Relaxed structures from a DFT study of interstitial H in amorphous InGaZnO4 (cooled at 3 K/ps)

They can include metastable forms and reference structures, such as a clean host or a free molecule. Learned potentials proposed many of the starting structures, and made any amorphous part.

A periodic cell (24 Ga, 1 H, 24 In, 96 O and 24 Zn atoms, charge +1), relaxed in r2SCAN:
169
Lattice="12.854 0 0 0 12.854 0 0 0 12.854" pbc="T T T"
In 3.358 4.044 0.024
Ga 8.772 7.002 0.14
O 0.209 7.957 0.065
O 12.494 2.389 0.376
In 6.061 11.562 0.551
O 1.75 12.835 0.724
O 4.971 2.84 0.793
Ga 11.862 4.08 0.791
Zn 1.161 6.273 0.753
O 10.555 9.942 0.809
In 11.675 11.656 0.852
Ga 1.738 8.947 0.961
O 7.844 10.546 1.017
O 10.342 7.137 1.112
O 9.868 12.76 1.112
In 3.584 0.988 1.196
O 7.783 2.526 1.212
Ga 11.669 8.539 1.191
In 5.483 6.024 1.29
O 0.329 10.207 1.296
O 7.372 6.921 1.392
O 2.409 2.768 1.534
Zn 8.485 4.409 1.586
Zn 9.453 1.701 1.82
O 10.368 3.611 1.79
O 0.087 5.126 1.837
O 3.5 5.295 1.773
O 2.869 10.223 1.772
O 5.473 0.347 1.946
In 0.696 1.679 2.054
O 4.865 7.919 2.128
O 1.739 7.508 2.233
In 7.021 8.825 2.171
In 6.117 2.533 2.538
O 5.697 10.479 2.5
Zn 9.074 10.915 2.514
O 12.429 12.747 2.519
O 6.307 4.699 2.66
In 1.385 11.465 2.659
Ga 4.189 9.533 2.789
Zn 3.37 6.862 3
O 2.375 0.439 3.089
Zn 2.972 3.951 3.127
O 11.893 8.286 3.079
O 8.862 8.908 3.148
In 10.086 7.014 3.286
O 8.797 5.348 3.398
Zn 6.065 12.168 3.584
O 10.08 1.475 3.666
In 0.406 6.329 3.654
O 7.89 11.928 3.707
O 0.015 2.602 3.803
In 11.061 3.667 3.822
O 4.29 2.621 3.873
O 10.55 11.113 3.931
Ga 11.215 0.028 3.961
Ga 7.086 5.743 3.992
O 11.439 5.643 4.266
Ga 3.511 1.003 4.398
O 6.906 2.134 4.376
O 6.814 7.585 4.381
O 0.556 10.449 4.379
O 3.695 9.422 4.544
Ga 11.551 9.562 4.487
O 1.847 4.682 4.589
O 4.024 6.347 4.664
O 4.524 12.363 4.745
Zn 8.399 8.583 5.035
O 10.31 8.026 5.248
Zn 1.854 9.124 5.151
Zn 1.207 2.917 5.329
O 1.293 7.34 5.252
Zn 8.693 11.559 5.322
In 8.634 2.028 5.353
Zn 5.591 3.224 5.368
O 12.193 0.268 5.504
O 6.429 4.98 5.528
O 10.342 3.214 5.742
In 5.071 7.878 5.692
O 2.495 1.47 5.846
Ga 2.578 6.069 5.85
Ga 4.035 11.081 5.982
O 9.172 0.271 6.232
O 11.699 10.076 6.345
In 0.351 11.536 6.314
Zn 11.541 1.778 6.435
O 5.371 9.923 6.41
O 8.565 9.952 6.455
O 2.281 10.592 6.554
Zn 10.585 6.819 6.751
O 5.218 2.248 6.955
O 0.287 2.752 7.138
O 3.674 7.151 7.148
O 7.945 3.268 7.184
Ga 7.217 5.122 7.164
Ga 3.666 1.392 7.289
O 1.74 5.419 7.414
O 6.465 7.519 7.37
Ga 10.221 9.873 7.411
O 4.01 12.397 7.518
O 11.512 5.33 7.648
O 8.834 5.907 7.558
In 6.856 9.608 7.748
In 9.892 3.997 7.77
Ga 0.252 4.495 7.858
Zn 9.135 0.359 8.094
O 10.506 1.931 8.099
O 10.223 8.222 8.192
O 0.624 12.097 8.377
O 6.006 4.707 8.51
Zn 2.126 7.077 8.507
O 10.048 11.386 8.539
O 6.956 11.625 8.517
In 6.426 2.577 8.646
O 2.777 2.229 8.653
In 2.348 10.851 8.745
In 5.114 6.667 8.79
In 0.853 1.477 8.934
H 11.066 1.677 8.916
Ga 5.287 12.191 8.934
Zn 8.596 7.22 9.173
O 1.987 8.861 9.159
O 8.035 1.288 9.33
Zn 2.836 4.074 9.481
O 5.155 1.06 9.574
O 0.716 3.954 9.627
O 7.694 9.24 9.619
O 3.334 5.922 9.685
O 4.214 10.902 9.688
Zn 11.344 7.883 9.767
Zn 8.363 11.114 9.774
O 11.921 1.02 9.876
O 9.643 3.958 9.921
O 0.219 6.884 10.047
In 11.638 11.664 9.958
O 6.928 6.715 10.201
O 12.011 9.662 10.309
O 4.793 8.211 10.413
Ga 8.757 2.474 10.505
O 1.98 0.592 10.571
Ga 3.654 1.362 10.651
O 9.931 6.896 10.651
O 7.007 3.172 10.905
Ga 0.402 5.272 10.899
O 3.599 3.142 11.045
Ga 6.582 8.501 10.984
In 0.921 8.754 10.962
Zn 6.659 5.075 11.135
Ga 10.038 5.192 11.211
Ga 3.908 9.761 11.204
O 2.074 10.667 11.214
O 9.56 11.486 11.238
Zn 3.6 6.764 11.436
Zn 11.778 1.504 11.728
O 9.759 1.649 11.787
O 11.721 4.812 11.922
Ga 1.471 12.264 11.885
O 12.425 12.314 11.889
O 1.856 5.394 12.067
O 8.034 8.426 12.142
O 5.516 10.016 12.108
O 7.221 0.059 12.228
O 4.444 0.532 12.172
O 5.002 5.54 12.2
O 2.776 8.415 12.241
Ga 9.025 0.036 12.333
In 6.241 1.859 12.357
Zn 9.07 9.977 12.448
O 8.645 5.189 12.502

A periodic cell (24 Ga, 1 H, 24 In, 96 O and 24 Zn atoms, charge +1), relaxed in HSE06:
169
Lattice="12.854 0 0 0 12.854 0 0 0 12.854" pbc="T T T"
In 3.356 4.038 0.02
Ga 8.769 7.001 0.14
O 0.205 7.98 0.078
O 12.51 2.378 0.376
In 6.086 11.54 0.555
Zn 1.161 6.286 0.746
O 1.77 12.833 0.722
O 4.987 2.853 0.802
Ga 11.885 4.068 0.793
O 10.57 9.963 0.821
In 11.685 11.666 0.869
Ga 1.729 8.949 0.971
O 7.841 10.511 1.028
O 10.328 7.179 1.132
O 9.882 12.768 1.102
In 3.597 0.984 1.185
Ga 11.664 8.551 1.207
O 7.797 2.543 1.25
In 5.485 6.011 1.263
O 7.339 6.942 1.347
O 0.334 10.223 1.308
O 2.425 2.751 1.52
Zn 8.561 4.408 1.583
Zn 9.458 1.687 1.848
O 10.416 3.586 1.822
O 0.106 5.123 1.826
O 3.501 5.288 1.754
O 2.86 10.211 1.792
O 5.475 0.333 1.915
In 0.715 1.671 2.044
O 4.863 7.902 2.123
O 1.741 7.504 2.235
In 7.014 8.802 2.198
In 6.123 2.58 2.544
O 5.695 10.454 2.485
Zn 9.067 10.887 2.532
O 12.443 12.752 2.523
O 6.233 4.734 2.704
In 1.394 11.468 2.657
Ga 4.189 9.514 2.78
Zn 3.383 6.841 2.991
O 2.386 0.432 3.082
Zn 2.99 3.947 3.114
O 11.888 8.296 3.091
O 8.849 8.893 3.161
In 10.088 7.012 3.289
O 8.763 5.384 3.374
In 0.41 6.32 3.641
Zn 6.054 12.151 3.554
O 10.094 1.461 3.688
O 7.876 11.903 3.71
O 0.043 2.584 3.8
In 11.105 3.643 3.835
O 4.303 2.61 3.865
O 10.559 11.113 3.932
Ga 11.231 0.019 3.967
Ga 7.064 5.751 4.008
O 11.444 5.627 4.216
Ga 3.52 0.997 4.387
O 6.934 2.185 4.368
O 6.797 7.591 4.39
O 0.561 10.461 4.379
O 3.706 9.407 4.535
Ga 11.55 9.564 4.486
O 1.853 4.683 4.573
O 4.014 6.354 4.678
O 4.524 12.356 4.732
Zn 8.4 8.571 5.046
Zn 1.861 9.126 5.127
O 1.284 7.342 5.227
Zn 1.231 2.919 5.332
O 10.302 8.002 5.251
Zn 8.675 11.573 5.332
In 8.644 2.04 5.351
Zn 5.598 3.235 5.366
O 12.178 0.251 5.526
O 6.441 4.992 5.566
O 10.341 3.216 5.741
In 5.053 7.888 5.688
O 2.527 1.483 5.838
Ga 2.561 6.08 5.839
Ga 4.042 11.091 5.982
O 9.119 0.289 6.243
O 11.697 10.075 6.338
In 0.353 11.524 6.307
Zn 11.551 1.788 6.437
O 5.364 9.923 6.413
O 8.566 9.954 6.46
O 2.29 10.596 6.542
Zn 10.57 6.821 6.78
O 5.21 2.288 6.968
O 0.298 2.743 7.144
O 3.655 7.17 7.143
O 7.949 3.273 7.205
Ga 7.213 5.109 7.207
Ga 3.676 1.399 7.293
O 1.717 5.432 7.393
O 6.438 7.534 7.365
Ga 10.223 9.877 7.41
O 4.029 12.407 7.49
O 11.507 5.302 7.634
O 8.824 5.901 7.591
In 6.853 9.612 7.735
In 9.889 3.994 7.789
Ga 0.252 4.485 7.859
Zn 9.153 0.366 8.101
O 10.519 1.933 8.106
O 10.234 8.235 8.197
O 0.667 12.098 8.344
Zn 2.109 7.079 8.503
O 10.05 11.384 8.547
O 6.934 11.609 8.527
O 2.761 2.215 8.649
In 6.434 2.544 8.639
O 6.028 4.704 8.598
In 2.34 10.826 8.721
In 5.087 6.716 8.768
In 0.866 1.417 8.916
H 11.079 1.671 8.908
Ga 5.268 12.184 8.923
Zn 8.594 7.214 9.202
O 1.96 8.865 9.159
O 8.037 1.295 9.33
O 5.132 1.056 9.542
Zn 2.814 4.077 9.487
O 0.722 3.987 9.625
O 7.678 9.231 9.598
O 3.344 5.931 9.664
O 4.181 10.91 9.673
Zn 11.346 7.894 9.778
Zn 8.354 11.092 9.768
O 11.936 0.985 9.863
O 9.641 3.954 9.935
In 11.594 11.657 10.005
O 0.224 6.905 10.071
O 6.896 6.726 10.194
O 12.017 9.676 10.321
O 4.784 8.228 10.414
Ga 8.743 2.481 10.514
O 1.978 0.608 10.587
Ga 3.652 1.381 10.643
O 9.948 6.871 10.634
O 6.99 3.146 10.92
Zn 6.455 5.019 10.925
Ga 0.408 5.288 10.903
O 3.598 3.158 11.038
Ga 6.579 8.498 10.977
In 0.921 8.773 10.972
Ga 10.057 5.183 11.226
Ga 3.901 9.773 11.2
O 2.073 10.671 11.225
O 9.546 11.481 11.239
Zn 3.576 6.77 11.427
Zn 11.781 1.501 11.72
O 9.761 1.637 11.766
O 11.744 4.8 11.925
Ga 1.472 12.269 11.885
O 12.423 12.314 11.905
O 1.864 5.4 12.064
O 8.063 8.415 12.095
O 5.514 10.04 12.087
O 4.45 0.58 12.159
O 4.966 5.534 12.186
O 2.763 8.426 12.24
Ga 9.033 0.036 12.334
O 7.23 0.065 12.265
In 6.249 1.855 12.392
Zn 9.08 9.964 12.469
O 8.756 5.188 12.569

A periodic cell (24 Ga, 24 In, 96 O and 24 Zn atoms), relaxed in r2SCAN:
168
Lattice="12.854 0 0 0 12.854 0 0 0 12.854" pbc="T T T"
In 3.414 3.976 0.015
O 0.231 7.854 0.098
In 6.068 11.816 0.418
O 12.593 2.369 0.51
O 5.094 2.776 0.682
Ga 11.931 4.059 0.849
Zn 1.278 6.189 0.82
In 11.677 11.614 0.767
O 1.773 12.794 0.759
O 9.973 12.838 0.808
O 10.527 9.93 0.938
Ga 1.75 8.867 1.008
O 7.86 10.786 0.987
O 10.319 7.147 1.089
O 7.386 6.875 1.196
Ga 11.679 8.507 1.18
In 3.65 0.954 1.256
In 5.506 6.002 1.276
O 0.337 10.125 1.265
O 7.875 2.649 1.413
Zn 9.706 1.751 1.51
O 2.464 2.713 1.495
Zn 8.596 4.52 1.631
O 3.47 5.276 1.746
In 7.064 8.886 1.702
O 10.431 3.624 1.842
O 2.898 10.147 1.79
O 0.146 5.098 1.889
O 5.535 0.37 2.023
In 0.781 1.606 2.132
O 4.904 7.887 2.113
O 1.765 7.465 2.292
O 5.775 10.466 2.463
O 12.496 12.62 2.473
In 6.032 2.601 2.616
Zn 9.029 10.899 2.57
In 1.417 11.381 2.633
O 6.121 4.744 2.806
Ga 4.28 9.515 2.775
Zn 3.422 6.817 3.025
O 2.38 0.343 3.126
Zn 2.959 3.938 3.15
O 11.873 8.224 3.085
O 8.67 8.922 3.096
In 10.011 7.022 3.229
O 10.267 1.258 3.395
O 8.694 5.415 3.384
Zn 6.118 12.102 3.559
O 4.198 2.527 3.695
In 0.353 6.293 3.672
O 12.85 2.546 3.822
In 11.034 3.599 3.898
O 7.995 12.109 3.883
Ga 11.364 12.722 3.921
O 10.534 11.009 4.006
Ga 7.009 5.699 4.109
O 11.358 5.607 4.244
Ga 3.542 0.982 4.39
O 6.85 2.056 4.424
O 0.541 10.413 4.39
O 3.704 9.407 4.52
Ga 11.583 9.457 4.509
O 1.788 4.66 4.599
O 6.731 7.477 4.62
In 8.671 1.318 4.702
O 3.971 6.328 4.742
O 4.58 12.356 4.766
Zn 8.294 8.534 4.982
Zn 1.867 9.115 5.149
O 10.218 7.973 5.222
O 1.217 7.352 5.252
Zn 1.133 2.861 5.366
Zn 8.901 11.358 5.425
O 12.177 0.182 5.532
O 9.968 2.944 5.55
O 6.709 4.903 5.737
In 4.927 7.967 5.691
O 2.463 1.449 5.793
Ga 2.464 6.049 5.865
Zn 6.347 3.019 5.965
Ga 4.019 11.182 6.057
O 9.258 0.154 6.283
O 11.743 9.87 6.37
In 0.295 11.445 6.387
Zn 11.262 1.582 6.486
O 8.572 9.791 6.513
O 5.291 9.954 6.513
O 2.282 10.607 6.585
Zn 10.557 6.715 6.67
O 0.114 2.642 7.096
O 3.471 7.25 7.143
O 4.961 2.595 7.175
Ga 3.539 1.509 7.282
Ga 6.936 5.815 7.288
O 11.321 5.125 7.397
O 1.522 5.42 7.391
O 6.3 7.597 7.455
Ga 10.265 9.662 7.472
O 3.961 12.522 7.519
O 7.671 2.703 7.557
In 9.551 3.888 7.554
O 8.725 5.866 7.633
Ga 0.066 4.381 7.811
In 6.848 9.778 7.796
Zn 8.486 0.858 7.89
O 10.301 1.995 8.053
O 6.961 11.925 8.24
O 10.257 8.016 8.287
Zn 1.787 7.014 8.536
O 10.207 11.148 8.512
O 0.568 12.034 8.452
O 2.567 2.307 8.577
O 5.864 5.073 8.628
In 4.739 6.92 8.813
In 2.356 10.837 8.799
In 6.079 2.91 8.928
Ga 5.288 12.288 8.866
In 0.735 1.462 8.959
O 1.92 8.834 9.158
Zn 8.738 7.063 9.281
Zn 2.697 4.028 9.52
O 0.575 3.932 9.606
O 4.313 10.889 9.603
Zn 8.525 11.495 9.568
O 5.168 1.077 9.677
O 3.118 5.928 9.721
O 7.599 9.656 9.692
O 8.724 0.687 9.845
O 9.802 3.861 9.79
Ga 10.104 1.997 9.905
O 11.846 1.058 10.001
Zn 11.294 7.833 9.975
In 11.634 11.569 9.98
O 0.183 6.835 10.067
O 7.091 6.962 10.28
O 2.038 0.555 10.541
O 4.801 8.251 10.466
O 11.995 9.567 10.507
O 6.802 3.457 10.78
Ga 3.745 1.236 10.856
Ga 0.351 5.216 10.931
Zn 6.442 5.309 10.906
O 9.913 6.755 10.907
O 3.544 3.048 11.036
In 0.952 8.716 11.021
Ga 6.648 8.697 10.991
Ga 9.995 4.894 11.243
Ga 3.965 9.816 11.224
O 2.185 10.643 11.171
O 9.734 11.484 11.223
Zn 3.463 6.723 11.497
O 10.023 1.898 11.833
O 12.573 12.223 11.848
Ga 9.116 0.244 11.939
Zn 11.968 1.36 11.934
Ga 1.62 12.241 11.904
O 11.723 4.727 11.975
O 1.83 5.302 12.079
O 5.566 10.056 12.15
O 4.916 5.575 12.181
O 4.297 0.137 12.28
O 7.31 0.348 12.272
O 2.776 8.401 12.275
O 8.053 8.585 12.27
In 6.814 2.324 12.443
Zn 9.123 10.154 12.455
O 8.702 5.075 12.565
Ga 8.866 6.967 12.754

A periodic cell (24 Ga, 24 In, 96 O and 24 Zn atoms), relaxed in HSE06:
168
Lattice="12.854 0 0 0 12.854 0 0 0 12.854" pbc="T T T"
In 3.408 3.977 0.038
O 0.209 7.881 0.1
In 6.075 11.824 0.389
O 12.6 2.353 0.518
O 5.095 2.774 0.694
Zn 1.204 6.211 0.794
In 11.689 11.627 0.772
O 1.79 12.78 0.754
O 9.992 12.849 0.778
Ga 11.931 4.034 0.851
Ga 1.745 8.865 1.014
O 10.536 9.961 0.952
O 7.843 10.786 0.993
O 10.303 7.182 1.097
In 3.655 0.948 1.248
O 7.354 6.913 1.158
Ga 11.668 8.529 1.192
In 5.505 6.003 1.287
O 0.342 10.137 1.268
O 7.868 2.645 1.401
Zn 9.695 1.736 1.523
O 2.47 2.692 1.496
Zn 8.607 4.51 1.635
In 7.064 8.893 1.712
O 3.504 5.246 1.769
O 2.883 10.126 1.826
O 10.438 3.605 1.855
O 0.135 5.087 1.884
O 5.529 0.346 1.997
In 0.789 1.602 2.135
O 4.887 7.869 2.121
O 1.752 7.444 2.277
O 5.772 10.431 2.468
O 12.502 12.621 2.476
In 6.038 2.609 2.614
Zn 9.017 10.895 2.584
In 1.416 11.382 2.631
O 6.151 4.747 2.798
Ga 4.277 9.494 2.785
Zn 3.411 6.801 3.023
O 2.371 0.338 3.122
O 11.864 8.238 3.089
O 8.658 8.925 3.101
Zn 2.982 3.922 3.163
In 10.026 7.028 3.231
O 10.26 1.232 3.4
O 8.693 5.451 3.366
Zn 6.11 12.078 3.534
O 4.216 2.498 3.682
In 0.366 6.268 3.668
O 12.848 2.537 3.819
In 11.048 3.598 3.899
O 7.985 12.107 3.891
Ga 11.373 12.715 3.927
O 10.536 11.012 4.015
Ga 7.018 5.703 4.114
O 11.369 5.601 4.21
Ga 3.542 0.962 4.38
O 6.884 2.095 4.412
O 0.542 10.42 4.393
O 3.71 9.372 4.525
Ga 11.581 9.464 4.508
O 1.789 4.655 4.594
O 6.723 7.471 4.639
In 8.676 1.315 4.699
O 4.568 12.332 4.747
O 3.959 6.326 4.751
Zn 8.294 8.526 4.984
Zn 1.869 9.116 5.133
O 1.219 7.347 5.227
O 10.213 7.96 5.222
Zn 1.137 2.854 5.366
Zn 8.897 11.369 5.433
O 12.174 0.166 5.542
O 9.978 2.944 5.537
O 6.724 4.914 5.743
In 4.919 7.956 5.698
O 2.495 1.472 5.785
Ga 2.455 6.053 5.864
Zn 6.356 3.029 5.967
Ga 4.028 11.192 6.073
O 9.242 0.168 6.281
O 11.74 9.87 6.366
In 0.293 11.434 6.386
Zn 11.27 1.596 6.478
O 8.57 9.795 6.515
O 5.28 9.945 6.522
O 2.286 10.625 6.586
Zn 10.547 6.72 6.695
O 0.125 2.637 7.104
O 3.471 7.242 7.148
O 4.971 2.617 7.186
Ga 3.554 1.53 7.281
Ga 6.932 5.819 7.298
O 11.32 5.11 7.383
O 1.504 5.428 7.378
O 6.287 7.593 7.463
Ga 10.263 9.66 7.47
O 3.993 12.55 7.49
O 7.677 2.719 7.571
In 9.555 3.893 7.56
O 8.719 5.858 7.649
Ga 0.066 4.376 7.814
In 6.841 9.782 7.786
Zn 8.498 0.88 7.891
O 10.308 2.014 8.048
O 10.26 8.021 8.29
O 6.949 11.913 8.254
O 0.58 12.023 8.441
Zn 1.788 7.004 8.546
O 10.217 11.138 8.516
O 2.562 2.295 8.58
O 5.861 5.082 8.639
In 4.73 6.921 8.812
In 2.339 10.812 8.789
In 0.75 1.427 8.949
In 6.088 2.918 8.93
Ga 5.278 12.298 8.858
O 1.911 8.831 9.163
Zn 8.738 7.052 9.298
Zn 2.682 4.019 9.549
O 0.576 3.954 9.606
O 4.283 10.906 9.58
Zn 8.525 11.484 9.559
O 5.153 1.089 9.663
O 3.123 5.928 9.726
O 7.587 9.643 9.668
O 8.746 0.688 9.836
O 9.808 3.865 9.8
Ga 10.122 2.002 9.896
O 11.863 1.048 9.982
Zn 11.299 7.842 9.979
In 11.623 11.565 9.989
O 0.187 6.844 10.09
O 7.093 6.954 10.303
O 2.036 0.558 10.549
O 4.805 8.258 10.457
O 12.013 9.577 10.497
O 6.767 3.449 10.795
Ga 3.739 1.244 10.853
Ga 0.351 5.221 10.937
Zn 6.408 5.307 10.911
O 9.924 6.753 10.905
In 0.955 8.726 11.022
Ga 6.656 8.695 10.981
O 3.518 3.047 11.065
Ga 3.968 9.825 11.199
O 2.191 10.643 11.17
O 9.726 11.485 11.214
Ga 10.004 4.9 11.25
Zn 3.455 6.722 11.505
O 10.045 1.895 11.81
O 12.573 12.219 11.848
Ga 9.125 0.254 11.915
Zn 11.973 1.353 11.928
Ga 1.619 12.235 11.9
O 11.729 4.721 11.984
O 1.825 5.303 12.09
O 5.563 10.082 12.121
O 4.902 5.576 12.205
O 8.072 8.6 12.242
O 4.313 0.163 12.274
O 7.322 0.358 12.264
O 2.756 8.402 12.273
In 6.791 2.314 12.448
Zn 9.127 10.17 12.476
O 8.726 5.094 12.581
Ga 8.86 6.983 12.753

A periodic cell (24 Ga, 1 H, 24 In, 96 O and 24 Zn atoms, charge +1), relaxed in r2SCAN:
169
Lattice="12.854 0 0 0 12.854 0 0 0 12.854" pbc="T T T"
In 3.427 3.98 0.015
O 0.256 7.829 0.114
In 5.963 11.851 0.306
O 12.535 2.358 0.566
O 5.094 2.771 0.697
Zn 1.345 6.18 0.843
In 11.656 11.547 0.794
O 1.769 12.794 0.782
Ga 11.958 4.09 0.864
O 10.53 9.849 0.892
O 7.783 10.831 0.897
O 9.879 12.795 0.881
Ga 1.77 8.865 1.024
O 10.335 7.089 1.135
Ga 11.694 8.449 1.183
In 3.64 0.972 1.269
In 5.519 6.023 1.274
O 7.404 6.907 1.269
O 0.345 10.105 1.29
Zn 9.783 1.843 1.41
O 7.889 2.648 1.41
O 2.446 2.72 1.483
Zn 8.581 4.524 1.658
O 3.473 5.281 1.745
In 7.048 8.94 1.655
O 2.92 10.159 1.796
O 10.449 3.675 1.858
O 0.191 5.1 1.904
O 5.522 0.334 1.991
In 0.778 1.591 2.146
O 4.889 7.897 2.087
Zn 8.702 11.94 2.156
O 1.789 7.472 2.316
O 12.47 12.602 2.466
In 6.043 2.611 2.621
O 5.817 10.422 2.556
In 1.422 11.383 2.635
O 6.142 4.756 2.793
Ga 4.284 9.509 2.797
H 9.384 9.495 2.812
Zn 3.449 6.816 3.038
O 2.363 0.347 3.144
Zn 2.963 3.931 3.137
O 11.867 8.216 3.108
O 8.712 8.842 3.071
In 10.113 6.886 3.287
O 10.233 1.244 3.374
O 8.71 5.373 3.427
Zn 6.038 12.101 3.567
O 4.195 2.506 3.668
In 0.421 6.263 3.698
O 0.018 2.518 3.847
O 7.938 12.254 3.845
In 11.063 3.552 3.906
Ga 11.345 12.709 3.926
O 10.527 10.988 4.007
Ga 7.014 5.709 4.109
O 11.443 5.541 4.284
Ga 3.52 0.989 4.407
O 6.871 2.137 4.431
O 0.562 10.418 4.399
O 3.709 9.41 4.542
Ga 11.64 9.494 4.494
O 1.827 4.655 4.612
O 6.758 7.513 4.565
O 4.011 6.33 4.749
In 8.684 1.399 4.767
O 4.556 12.365 4.789
Zn 8.329 8.456 5.062
O 10.197 7.891 5.238
Zn 1.88 9.111 5.176
O 1.249 7.344 5.271
Zn 8.955 11.352 5.282
Zn 1.151 2.876 5.387
O 12.158 0.17 5.541
O 10.014 2.943 5.585
O 6.706 4.942 5.747
In 4.957 7.979 5.691
O 2.466 1.461 5.82
Ga 2.505 6.05 5.884
Zn 6.332 3.059 5.979
Ga 4.017 11.179 6.08
O 9.204 0.115 6.267
O 11.756 9.848 6.365
In 0.292 11.447 6.404
Zn 11.298 1.583 6.519
O 8.59 9.827 6.474
O 5.305 9.964 6.524
O 2.278 10.608 6.605
Zn 10.549 6.701 6.731
O 0.129 2.644 7.119
O 3.492 7.259 7.142
O 4.962 2.606 7.188
Ga 3.553 1.503 7.3
Ga 6.956 5.818 7.314
O 1.546 5.414 7.4
O 6.329 7.606 7.443
O 11.326 5.118 7.452
Ga 10.268 9.682 7.458
O 3.975 12.519 7.533
O 7.683 2.692 7.563
In 9.563 3.874 7.601
O 8.739 5.851 7.681
Ga 0.083 4.388 7.832
In 6.88 9.794 7.783
Zn 8.495 0.83 7.901
O 10.296 1.961 8.074
O 10.243 8.04 8.297
O 6.978 11.928 8.287
Zn 1.795 7.012 8.545
O 10.224 11.154 8.522
O 0.561 12.034 8.472
O 2.595 2.285 8.618
O 5.87 5.074 8.639
In 4.75 6.925 8.806
In 2.347 10.826 8.813
In 6.086 2.901 8.935
Ga 5.289 12.278 8.887
In 0.744 1.474 8.977
O 1.934 8.824 9.183
Zn 8.738 7.094 9.305
Zn 2.715 4.034 9.522
O 0.593 3.926 9.622
O 4.299 10.892 9.626
Zn 8.546 11.463 9.569
O 5.172 1.07 9.692
O 3.13 5.931 9.72
O 7.612 9.636 9.694
O 9.832 3.84 9.841
O 8.751 0.689 9.887
Ga 10.137 1.993 9.938
O 11.858 1.067 10.032
Zn 11.293 7.836 9.978
In 11.652 11.562 9.995
O 0.178 6.831 10.069
O 7.087 6.966 10.281
O 4.799 8.246 10.46
O 11.995 9.564 10.524
O 2 0.582 10.586
Ga 3.721 1.25 10.836
O 6.834 3.465 10.77
Ga 0.361 5.218 10.94
Zn 6.437 5.309 10.89
O 9.911 6.772 10.937
O 3.579 3.063 11.035
In 0.946 8.702 11.037
Ga 6.635 8.688 10.985
Ga 3.935 9.791 11.221
O 2.161 10.644 11.18
O 9.737 11.478 11.245
Ga 10 4.917 11.269
Zn 3.473 6.72 11.494
Ga 9.066 0.244 11.868
Zn 12.023 1.353 11.949
O 10.044 1.845 11.917
Ga 1.611 12.235 11.93
O 12.549 12.218 11.895
O 11.734 4.732 11.989
O 1.846 5.302 12.08
O 4.934 5.579 12.187
O 5.534 10.037 12.155
O 4.252 0.141 12.272
O 7.288 0.381 12.286
O 2.782 8.4 12.277
O 8.018 8.575 12.305
In 6.816 2.367 12.449
Zn 9.127 10.119 12.438
O 8.692 5.081 12.588
Ga 8.863 6.964 12.81
